Relaxed structures from a DFT study of Al on C's site at the intrinsic stacking fault on (111) in C (Fd-3m)

They can include metastable forms, forms that only their symmetry keeps from distorting, and reference structures, such as a clean host or a free molecule. Many lattices were held, and may come from another functional. Learned potentials proposed many of the starting structures, and made any amorphous part.

A periodic cell with the fault and a point defect at one site (1 Al and 263 C atoms, charge -1), relaxed in r2SCAN:
264
Lattice="7.5537 -4.3611 0 0 8.7223 0 0 0 22.6721" pbc="T T T"
C 6.294 -2.18 1.505
C 0.002 0.001 1.502
C 2.518 0 1.506
C 5.035 0 1.502
C 1.259 2.18 1.506
C 3.777 2.18 1.506
C 6.296 2.181 1.505
C -0.001 4.361 1.505
C 2.518 4.359 1.502
C 5.037 4.361 1.505
C 1.259 6.54 1.505
C 3.777 6.54 1.504
C 5.036 -2.908 2.019
C 1.259 -0.727 2.018
C 3.777 -0.727 2.018
C 6.291 -0.725 2.014
C 0 1.453 2.018
C 2.518 1.453 2.022
C 5.036 1.453 2.018
C 1.259 3.634 2.018
C 3.777 3.634 2.018
C 6.299 3.636 2.014
C 0 5.814 2.019
C 2.518 5.81 2.014
C 6.289 -0.723 3.55
C 6.301 3.638 3.55
C 2.518 5.808 3.55
C 5.036 -2.908 3.559
C 7.552 -2.906 3.556
C 3.777 -0.729 3.556
C 2.518 1.453 3.564
C 5.038 1.455 3.556
C 1.257 3.635 3.556
C 3.78 3.635 3.556
C 0 5.815 3.559
C 1.26 7.993 3.556
C 6.297 -3.632 4.071
C 5.034 -1.453 4.071
C 7.541 -1.446 4.057
C 1.258 0.726 4.076
C 3.779 0.726 4.076
C 6.293 0.729 4.071
C 2.518 2.909 4.076
C 5.05 2.915 4.057
C 1.259 5.085 4.071
C 3.778 5.085 4.071
C 0.003 7.269 4.071
C 2.518 7.253 4.057
C 6.296 -3.631 5.614
C 5.033 -1.455 5.614
C 7.536 -1.443 5.583
C 1.255 0.724 5.617
C 3.782 0.724 5.617
C 6.295 0.73 5.614
C 2.518 2.913 5.617
C 5.055 2.918 5.583
C 1.257 5.086 5.614
C 3.78 5.086 5.614
C 2.518 7.248 5.583
C 0.004 7.267 5.614
C 6.287 -2.177 6.126
C 0.001 0 6.132
C 2.519 -0.045 6.107
C 5.036 0 6.132
C 7.547 0.005 6.126
C 1.22 2.203 6.107
C 3.817 2.203 6.107
C 6.304 2.184 6.126
C 2.518 4.361 6.132
C 5.044 4.367 6.126
C 1.259 6.533 6.126
C 3.778 6.533 6.126
C 2.519 -0.214 7.6
C 1.075 2.287 7.6
C 3.963 2.287 7.6
C 6.262 -2.177 7.683
C 0.003 0.001 7.677
C 5.034 0.001 7.677
C 7.535 0.027 7.683
C 6.329 2.184 7.683
C 2.518 4.359 7.677
C 5.056 4.389 7.683
C 1.246 6.511 7.683
C 3.791 6.511 7.683
C 5.036 -2.907 8.191
C 7.512 -2.887 8.182
C 3.781 -0.774 8.182
C 6.285 -0.721 8.194
Al 2.519 1.454 8.184
C 5.079 1.474 8.182
C 6.305 3.64 8.194
C 1.221 3.661 8.182
C 3.816 3.661 8.182
C 0.001 5.815 8.191
C 2.518 5.803 8.194
C 1.256 7.948 8.182
C 5.036 -2.908 9.741
C 7.553 -2.902 9.745
C 3.774 -0.731 9.745
C 6.29 -0.724 9.742
C 5.038 1.459 9.745
C 1.254 3.633 9.745
C 3.783 3.633 9.745
C 6.301 3.637 9.742
C 0.001 5.815 9.741
C 2.519 5.808 9.742
C 1.264 7.991 9.745
C 2.519 1.453 9.951
C 6.297 -3.631 10.261
C 5.033 -1.454 10.261
C 7.551 -1.452 10.263
C 1.256 0.725 10.309
C 3.781 0.725 10.309
C 6.294 0.73 10.262
C 2.518 2.911 10.309
C 5.04 2.909 10.263
C 1.257 5.085 10.262
C 3.78 5.085 10.262
C 0.004 7.268 10.262
C 2.519 7.264 10.263
C 2.518 -1.453 11.832
C 5.037 -1.456 11.83
C 6.297 0.726 11.83
C 0.001 2.906 11.832
C 5.035 2.907 11.832
C 7.553 2.905 11.83
C 1.258 5.09 11.83
C 3.778 5.09 11.83
C 6.293 5.087 11.83
C 1.241 0.716 11.861
C 3.796 0.716 11.861
C 2.518 2.929 11.861
C 5.036 -2.908 12.351
C 7.548 -2.909 12.364
C 3.781 -0.732 12.364
C 6.296 -0.728 12.351
C 2.518 1.454 12.373
C 5.042 1.452 12.364
C 1.257 3.64 12.364
C 3.779 3.64 12.364
C 6.294 3.633 12.351
C 0 5.815 12.351
C 2.518 5.816 12.351
C 1.255 7.991 12.364
C 5.036 -2.908 13.916
C 7.55 -2.906 13.922
C 3.778 -0.731 13.922
C 6.294 -0.727 13.916
C 2.518 1.454 13.925
C 5.04 1.455 13.922
C 1.256 3.637 13.922
C 3.78 3.637 13.922
C 6.296 3.634 13.916
C 0 5.815 13.916
C 2.518 5.814 13.916
C 1.259 7.991 13.922
C 6.294 -3.634 14.436
C 5.036 -1.455 14.436
C 7.552 -1.453 14.437
C 1.258 0.726 14.439
C 3.778 0.726 14.439
C 6.296 0.727 14.436
C 2.518 2.909 14.439
C 5.038 2.908 14.437
C 1.258 5.089 14.436
C 3.778 5.089 14.435
C 0 7.267 14.435
C 2.518 7.266 14.437
C 5.037 -1.455 15.973
C 7.553 -1.454 15.974
C 1.258 0.726 15.974
C 3.778 0.726 15.974
C 6.296 0.726 15.973
C 2.518 2.908 15.974
C 5.037 2.908 15.974
C 1.259 5.088 15.973
C 3.777 5.088 15.973
C 6.294 5.087 15.973
C -0.001 7.268 15.973
C 2.518 7.267 15.974
C 3.777 -2.181 16.487
C 6.295 -2.181 16.487
C 2.518 -0.001 16.486
C 5.036 -0.001 16.486
C 1.259 2.18 16.486
C 3.777 2.18 16.486
C 6.295 2.18 16.487
C 0 4.361 16.487
C 2.518 4.362 16.486
C 5.036 4.361 16.487
C 1.259 6.541 16.487
C 0 8.722 16.486
C 3.777 -2.181 18.024
C 6.295 -2.181 18.024
C 0 -0.001 18.024
C 2.518 -0.001 18.024
C 5.036 -0.001 18.024
C 1.259 2.18 18.024
C 3.777 2.18 18.024
C 6.295 2.18 18.024
C 0 4.361 18.024
C 2.518 4.361 18.024
C 5.036 4.361 18.024
C 1.259 6.541 18.024
C 5.036 -2.908 18.537
C 1.259 -0.727 18.537
C 3.777 -0.727 18.537
C 6.295 -0.727 18.537
C 0 1.453 18.537
C 2.518 1.453 18.536
C 5.036 1.453 18.537
C 1.259 3.634 18.537
C 3.777 3.634 18.537
C 6.295 3.634 18.537
C 0 5.814 18.537
C 2.518 5.815 18.537
C 5.036 -2.908 20.075
C 1.259 -0.727 20.075
C 3.777 -0.727 20.075
C 6.295 -0.727 20.075
C 0 1.453 20.075
C 2.518 1.453 20.074
C 5.036 1.453 20.075
C 1.259 3.634 20.075
C 3.777 3.634 20.075
C 6.295 3.634 20.075
C 0 5.815 20.075
C 2.518 5.815 20.075
C 6.295 -3.635 20.587
C 2.518 -1.454 20.588
C 5.036 -1.454 20.587
C 1.259 0.727 20.587
C 3.777 0.727 20.587
C 6.295 0.727 20.587
C 0 2.907 20.588
C 2.518 2.907 20.587
C 5.036 2.907 20.588
C 1.259 5.088 20.588
C 3.777 5.088 20.588
C 0 7.268 20.588
C 6.295 -3.634 22.125
C 2.518 -1.454 22.126
C 5.036 -1.454 22.125
C 1.259 0.727 22.125
C 3.777 0.727 22.125
C 6.295 0.727 22.125
C 0 2.907 22.126
C 2.518 2.907 22.125
C 5.036 2.907 22.126
C 1.259 5.087 22.125
C 3.777 5.088 22.125
C 0 7.268 22.125
C 3.777 -2.181 22.638
C 6.295 -2.181 22.639
C 0.001 0 22.637
C 2.518 0 22.639
C 5.035 0 22.637
C 1.259 2.18 22.639
C 3.777 2.18 22.639
C 6.295 2.18 22.639
C 0 4.361 22.639
C 2.518 4.36 22.637
C 5.036 4.361 22.639
C 1.259 6.541 22.639

A periodic cell with the fault and a point defect at one site (1 Al and 263 C atoms, charge -1), relaxed in r2SCAN:
264
Lattice="7.5537 -4.3611 0 0 8.7223 0 0 0 22.6721" pbc="T T T"
C 2.518 -0.211 1.434
C 1.077 2.285 1.434
C 3.959 2.285 1.434
C 6.262 -2.178 1.514
C 0.002 0.001 1.508
C 5.034 0.001 1.508
C 7.535 0.027 1.514
C 6.328 2.183 1.514
C 2.518 4.359 1.507
C 5.055 4.388 1.514
C 1.245 6.511 1.514
C 3.791 6.511 1.514
C 5.036 -2.908 2.022
C 7.512 -2.888 2.013
C 3.781 -0.774 2.013
C 6.285 -0.722 2.024
Al 2.518 1.453 2.033
C 5.078 1.473 2.013
C 6.305 3.639 2.024
C 1.221 3.66 2.013
C 3.815 3.661 2.013
C 0 5.814 2.022
C 2.518 5.803 2.024
C 1.255 7.948 2.013
C 5.036 -2.908 3.575
C 7.552 -2.903 3.577
C 3.774 -0.732 3.577
C 6.29 -0.724 3.574
C 5.038 1.458 3.577
C 1.254 3.633 3.577
C 3.782 3.634 3.577
C 6.3 3.637 3.574
C 0 5.814 3.575
C 2.518 5.809 3.574
C 1.262 7.991 3.577
C 2.518 1.453 3.805
C 6.296 -3.633 4.091
C 5.034 -1.454 4.091
C 7.551 -1.452 4.09
C 1.252 0.722 4.141
C 3.785 0.722 4.141
C 6.294 0.728 4.091
C 2.518 2.916 4.141
C 5.039 2.909 4.09
C 1.258 5.085 4.091
C 3.778 5.085 4.091
C 0.002 7.268 4.091
C 2.518 7.265 4.09
C 5.037 -1.455 5.638
C 7.552 -1.453 5.637
C 6.296 0.725 5.638
C 5.038 2.908 5.637
C 7.552 2.906 5.638
C 1.259 5.089 5.638
C 3.777 5.089 5.639
C 6.293 5.087 5.638
C 2.518 7.266 5.637
C 1.237 0.713 5.666
C 3.8 0.713 5.666
C 2.518 2.933 5.666
C 3.778 -2.181 6.151
C 6.295 -2.182 6.151
C 2.518 -0.006 6.16
C 5.045 -0.006 6.169
C 1.255 2.183 6.16
C 3.782 2.183 6.16
C 6.295 2.179 6.151
C 0.001 4.361 6.151
C 2.518 4.371 6.169
C 5.036 4.361 6.151
C 7.545 4.355 6.169
C 1.258 6.541 6.151
C 3.778 -2.181 7.694
C 6.295 -2.182 7.693
C 2.518 -0.003 7.697
C 5.043 -0.004 7.702
C 1.257 2.182 7.697
C 3.779 2.181 7.697
C 6.295 2.179 7.693
C 0.001 4.361 7.693
C 2.518 4.369 7.702
C 5.035 4.361 7.693
C 7.547 4.357 7.702
C 1.259 6.542 7.693
C 5.036 -2.908 8.207
C 7.552 -2.909 8.21
C 3.779 -0.728 8.21
C 6.298 -0.729 8.212
C 2.518 1.453 8.207
C 5.038 1.452 8.21
C 1.259 3.636 8.21
C 3.777 3.636 8.21
C 6.292 3.632 8.211
C 0 5.814 8.207
C 2.518 5.818 8.212
C 1.258 7.994 8.21
C 5.036 -2.908 9.745
C 3.777 -0.728 9.746
C 6.297 -0.728 9.747
C -0.001 1.453 9.746
C 2.518 1.453 9.745
C 5.037 1.453 9.746
C 1.259 3.635 9.747
C 3.778 3.635 9.746
C 6.293 3.633 9.747
C 0 5.815 9.745
C 2.518 5.817 9.747
C 1.259 7.995 9.746
C 6.294 -3.635 10.264
C 2.518 -1.454 10.265
C 5.037 -1.454 10.264
C 1.259 0.726 10.263
C 3.777 0.726 10.263
C 6.296 0.726 10.264
C 0.001 2.907 10.265
C 2.518 2.907 10.263
C 5.036 2.907 10.265
C 1.259 5.088 10.264
C 3.777 5.088 10.264
C 0 7.268 10.264
C 6.295 -3.635 11.824
C 2.518 -1.454 11.824
C 5.036 -1.454 11.824
C 1.259 0.727 11.823
C 3.777 0.727 11.823
C 6.295 0.727 11.824
C 0.001 2.907 11.824
C 2.518 2.907 11.823
C 5.036 2.907 11.824
C 1.259 5.088 11.824
C 3.777 5.088 11.824
C 0 7.268 11.824
C 5.036 -2.908 12.345
C 1.259 -0.727 12.345
C 3.777 -0.727 12.345
C 6.295 -0.727 12.345
C 0 1.453 12.345
C 2.518 1.453 12.344
C 5.036 1.453 12.345
C 1.26 3.634 12.345
C 3.777 3.634 12.345
C 6.295 3.634 12.345
C 0 5.815 12.345
C 2.518 5.815 12.345
C 5.036 -2.908 13.905
C 1.259 -0.727 13.905
C 3.777 -0.727 13.905
C 6.295 -0.727 13.905
C 0 1.453 13.905
C 2.518 1.453 13.904
C 5.036 1.453 13.905
C 1.259 3.634 13.905
C 3.777 3.634 13.905
C 6.295 3.634 13.905
C 0 5.815 13.905
C 2.518 5.815 13.905
C 6.295 -3.634 14.422
C 2.518 -1.454 14.422
C 5.036 -1.454 14.422
C 1.26 0.727 14.422
C 3.777 0.727 14.422
C 6.295 0.727 14.422
C 0 2.907 14.422
C 2.518 2.907 14.422
C 5.036 2.907 14.422
C 1.259 5.088 14.422
C 3.777 5.088 14.422
C 0 7.268 14.422
C 6.295 -3.635 15.958
C 2.518 -1.454 15.959
C 5.036 -1.454 15.958
C 1.26 0.727 15.958
C 3.777 0.727 15.958
C 6.295 0.727 15.958
C 0 2.907 15.959
C 2.518 2.906 15.958
C 5.036 2.907 15.959
C 1.259 5.087 15.958
C 3.777 5.087 15.958
C 0.001 7.268 15.958
C 3.777 -2.181 16.472
C 6.295 -2.181 16.471
C 0.001 0 16.47
C 2.518 0 16.472
C 5.035 0 16.471
C 1.259 2.18 16.472
C 3.777 2.18 16.472
C 6.295 2.18 16.472
C 0 4.361 16.472
C 2.518 4.36 16.47
C 5.036 4.361 16.472
C 1.259 6.541 16.472
C 6.294 -2.181 18.009
C 0.002 0 18.007
C 2.518 0 18.011
C 5.035 0 18.007
C 1.259 2.18 18.011
C 3.777 2.18 18.011
C 6.296 2.181 18.009
C -0.001 4.361 18.009
C 2.518 4.359 18.007
C 5.037 4.361 18.009
C 1.259 6.54 18.009
C 3.777 6.54 18.009
C 5.036 -2.908 18.523
C 1.259 -0.728 18.522
C 3.777 -0.728 18.522
C 6.291 -0.725 18.519
C 0 1.453 18.522
C 2.518 1.453 18.526
C 5.036 1.453 18.522
C 1.259 3.634 18.522
C 3.777 3.634 18.522
C 6.299 3.636 18.519
C 0 5.814 18.523
C 2.518 5.81 18.519
C 5.036 -2.908 20.063
C 7.552 -2.906 20.06
C 3.776 -0.73 20.06
C 6.289 -0.724 20.054
C 2.518 1.453 20.068
C 5.038 1.455 20.06
C 1.257 3.634 20.06
C 3.78 3.634 20.06
C 6.301 3.637 20.054
C 0 5.814 20.062
C 2.518 5.807 20.054
C 1.26 7.992 20.06
C 6.297 -3.633 20.575
C 5.034 -1.454 20.575
C 7.541 -1.447 20.562
C 1.258 0.726 20.579
C 3.778 0.725 20.579
C 6.293 0.728 20.575
C 2.518 2.908 20.579
C 5.049 2.914 20.562
C 1.258 5.085 20.574
C 3.778 5.085 20.575
C 0.003 7.269 20.575
C 2.518 7.253 20.562
C 6.296 -3.631 22.118
C 5.033 -1.455 22.118
C 7.536 -1.444 22.087
C 1.255 0.724 22.121
C 3.781 0.724 22.121
C 6.294 0.73 22.118
C 2.518 2.912 22.121
C 5.054 2.917 22.088
C 1.256 5.085 22.118
C 3.78 5.085 22.118
C 2.518 7.248 22.088
C 0.004 7.267 22.118
C 6.287 -2.178 22.63
C 0 0 22.635
C 2.518 -0.044 22.612
C 5.036 -0.001 22.635
C 7.547 0.005 22.63
C 1.221 2.202 22.612
C 3.815 2.202 22.612
C 6.303 2.184 22.63
C 2.518 4.36 22.635
C 5.043 4.366 22.63
C 1.258 6.532 22.63
C 3.778 6.532 22.63

A periodic cell with the fault and a point defect at one site (1 Al and 263 C atoms, charge -1), relaxed in r2SCAN:
264
Lattice="7.5537 -4.3611 0 0 8.7223 0 0 0 22.6721" pbc="T T T"
C 3.772 -2.178 1.517
C 6.29 -2.181 1.521
C 2.521 0.005 1.521
C 5.036 0 1.519
C 1.265 2.18 1.521
C 3.782 2.183 1.517
C 6.298 2.176 1.521
C 0 4.355 1.517
C 2.518 4.361 1.519
C 5.034 4.366 1.521
C 1.256 6.537 1.521
C 0 0 1.749
C 5.033 -2.906 2.034
C 3.776 -0.725 2.034
C 6.294 -0.729 2.035
C 2.521 1.455 2.034
C 5.038 1.454 2.034
C 1.26 3.632 2.034
C 3.778 3.636 2.035
C 0 5.811 2.034
C 2.516 5.815 2.035
C 1.267 -0.731 2.085
C 0 1.463 2.085
C 6.287 3.63 2.085
C 5.034 -2.907 3.581
C 1.282 -0.74 3.61
C 3.779 -0.728 3.582
C 6.295 -0.725 3.582
C 0 1.48 3.61
C 2.52 1.455 3.581
C 5.034 1.453 3.582
C 1.259 3.636 3.582
C 3.776 3.633 3.582
C 6.272 3.621 3.61
C 0 5.813 3.581
C 2.52 5.814 3.582
C 6.29 -3.632 4.104
C 2.527 -1.459 4.113
C 5.037 -1.453 4.094
C 1.264 0.729 4.104
C 3.777 0.726 4.094
C 6.294 0.727 4.094
C 0 2.918 4.113
C 2.518 2.908 4.094
C 5.027 2.902 4.113
C 1.26 5.088 4.094
C 3.777 5.087 4.094
C 0 7.263 4.104
C 6.293 -3.633 5.64
C 2.525 -1.458 5.646
C 5.037 -1.454 5.637
C 1.262 0.728 5.64
C 3.777 0.726 5.637
C 6.295 0.727 5.637
C 0 2.915 5.646
C 2.518 2.907 5.637
C 5.029 2.903 5.646
C 1.26 5.088 5.637
C 3.777 5.087 5.637
C 0 7.266 5.64
C 3.78 -2.182 6.155
C 6.295 -2.179 6.154
C 0 0 6.151
C 2.52 -0.001 6.154
C 5.036 0 6.15
C 1.259 2.182 6.153
C 3.774 2.179 6.155
C 6.293 2.179 6.154
C 0 4.364 6.155
C 2.518 4.361 6.15
C 5.034 4.36 6.153
C 1.261 6.54 6.153
C 3.779 -2.182 7.693
C 6.295 -2.18 7.692
C 0 0 7.69
C 2.519 0 7.692
C 5.036 0 7.69
C 1.26 2.181 7.692
C 3.775 2.179 7.693
C 6.295 2.18 7.692
C 0 4.363 7.693
C 2.518 4.361 7.69
C 5.035 4.361 7.692
C 1.26 6.541 7.692
C 5.037 -2.908 8.206
C 1.26 -0.727 8.204
C 3.778 -0.727 8.205
C 6.295 -0.726 8.205
C 0.001 1.454 8.204
C 2.518 1.453 8.206
C 5.035 1.453 8.205
C 1.259 3.635 8.205
C 3.777 3.634 8.205
C 6.295 3.634 8.204
C 0 5.815 8.206
C 2.519 5.814 8.205
C 5.037 -2.908 9.742
C 1.26 -0.727 9.741
C 3.778 -0.727 9.741
C 6.295 -0.727 9.741
C 0.001 1.454 9.741
C 2.518 1.453 9.742
C 5.036 1.453 9.741
C 1.26 3.635 9.741
C 3.777 3.634 9.741
C 6.295 3.634 9.741
C 0.001 5.815 9.742
C 2.519 5.815 9.741
C 6.296 -3.634 10.259
C 2.519 -1.454 10.259
C 5.037 -1.454 10.259
C 1.259 0.727 10.259
C 3.777 0.727 10.259
C 6.295 0.727 10.259
C 0.001 2.907 10.258
C 2.518 2.907 10.259
C 5.036 2.907 10.259
C 1.26 5.088 10.259
C 3.778 5.088 10.259
C 0.001 7.269 10.259
C 6.296 -3.634 11.819
C 2.518 -1.454 11.819
C 5.037 -1.454 11.819
C 1.26 0.727 11.819
C 3.778 0.727 11.819
C 6.296 0.727 11.819
C 0.001 2.907 11.819
C 2.519 2.907 11.819
C 5.037 2.907 11.819
C 1.26 5.088 11.819
C 3.777 5.088 11.819
C 0.001 7.269 11.819
C 5.037 -2.907 12.34
C 1.259 -0.727 12.34
C 3.777 -0.727 12.34
C 6.296 -0.727 12.34
C 0.001 1.454 12.34
C 2.519 1.454 12.34
C 5.037 1.454 12.34
C 1.26 3.634 12.34
C 3.778 3.634 12.34
C 6.296 3.634 12.34
C 0.001 5.815 12.34
C 2.518 5.815 12.34
C 5.037 -2.907 13.9
C 1.259 -0.726 13.9
C 3.777 -0.726 13.9
C 6.295 -0.727 13.9
C 0.001 1.454 13.9
C 2.519 1.454 13.9
C 5.037 1.454 13.9
C 1.26 3.634 13.9
C 3.778 3.635 13.9
C 6.296 3.635 13.9
C 0.001 5.815 13.9
C 2.519 5.815 13.9
C 6.296 -3.634 14.418
C 2.518 -1.453 14.416
C 5.036 -1.453 14.417
C 1.26 0.727 14.418
C 3.778 0.727 14.417
C 6.295 0.727 14.417
C 0.001 2.907 14.416
C 2.519 2.908 14.417
C 5.037 2.908 14.416
C 1.26 5.088 14.418
C 3.777 5.088 14.418
C 0.001 7.269 14.418
C 6.296 -3.634 15.956
C 2.517 -1.453 15.952
C 5.036 -1.453 15.954
C 1.26 0.727 15.956
C 3.779 0.728 15.954
C 6.296 0.726 15.954
C 0.001 2.906 15.952
C 2.52 2.908 15.954
C 5.038 2.908 15.952
C 1.26 5.087 15.954
C 3.777 5.089 15.954
C 0.001 7.269 15.956
C 3.774 -2.178 16.464
C 6.296 -2.18 16.467
C 0.001 0 16.471
C 2.519 0 16.467
C 5.037 0 16.468
C 1.26 2.181 16.467
C 3.782 2.183 16.464
C 6.296 2.181 16.467
C 0.001 4.357 16.464
C 2.519 4.361 16.468
C 5.037 4.362 16.467
C 1.26 6.542 16.467
C 3.772 -2.177 17.999
C 6.293 -2.18 18.005
C 0.001 0 18.013
C 2.52 0.002 18.005
C 5.037 0 18.007
C 1.262 2.181 18.005
C 3.784 2.184 17.999
C 6.296 2.178 18.005
C 0.001 4.354 17.999
C 2.519 4.361 18.008
C 5.035 4.363 18.005
C 1.259 6.539 18.005
C 5.024 -2.9 18.507
C 1.261 -0.727 18.524
C 3.776 -0.725 18.519
C 6.295 -0.729 18.519
C 0.001 1.455 18.524
C 2.532 1.461 18.507
C 5.039 1.454 18.519
C 1.26 3.632 18.519
C 3.779 3.637 18.519
C 6.294 3.634 18.524
C 0.001 5.8 18.506
C 2.516 5.816 18.519
C 5.019 -2.897 20.032
C 2.536 1.464 20.032
C 0.001 5.795 20.032
C 1.264 -0.729 20.065
C 3.777 -0.723 20.062
C 6.293 -0.729 20.062
C 0.001 1.459 20.065
C 5.04 1.453 20.062
C 1.262 3.632 20.062
C 3.778 3.638 20.062
C 6.291 3.632 20.066
C 2.515 5.814 20.062
C 6.257 -3.612 20.557
C 2.518 -1.454 20.579
C 5.029 -1.448 20.574
C 1.298 0.749 20.557
C 3.786 0.731 20.574
C 6.294 0.718 20.574
C 0.001 2.907 20.579
C 2.526 2.913 20.574
C 5.036 2.908 20.579
C 1.261 5.079 20.574
C 3.769 5.092 20.574
C 0.001 7.225 20.557
C 6.113 -3.529 22.05
C 2.516 -1.453 22.124
C 5.017 -1.426 22.13
C 3.811 0.73 22.13
C 6.281 0.697 22.13
C 1.442 0.832 22.05
C 0 2.905 22.124
C 2.538 2.935 22.13
C 5.038 2.909 22.124
C 1.273 5.058 22.13
C 3.744 5.091 22.13
C 0 7.058 22.05
C 3.767 -2.175 22.641
C 6.257 -2.154 22.629
Al 0 0 22.649
C 2.561 0.02 22.629
C 5.036 0 22.638
C 6.291 2.134 22.629
C 1.298 2.208 22.629
C 3.787 2.186 22.64
C 0 4.35 22.64
C 2.518 4.361 22.638
C 4.994 4.381 22.629
C 1.263 6.495 22.629
